Relaxed point defects in Lu5Pt2Ga (I4/mcm)

Each is one defect in a periodic cell, named by the atoms that it adds and removes. Nearby atoms may have rearranged, and its site needn't be the most stable one. Unless it was free, the lattice is the bulk crystal's, which may come from another functional.

One interstitial H atom (Ga2HLu10Pt4), relaxed in r2SCAN with the lattice free:
17
Lattice="-7.5064 0 0 -7.5064 -7.5064 0 18.766 18.766 6.5233" pbc="T T T"
Lu -1.216 2.536 1.83
Lu 1.136 4.888 1.83
Lu -2.579 -1.255 1.87
Lu -5.007 1.173 1.87
Ga -3.793 3.712 3.234
Ga -0.04 7.465 3.234
H 3.713 7.465 3.234
Lu 2.5 6.252 4.599
Lu 4.927 8.679 4.599
Lu 8.643 10.042 4.639
Lu 6.29 12.395 4.639
Lu 3.713 11.219 6.496
Pt 8.501 12.253 6.514
Pt 12.254 13.938 6.478
Lu 7.467 14.972 6.496
Pt 10.186 16.006 6.478
Pt 13.939 17.691 6.514
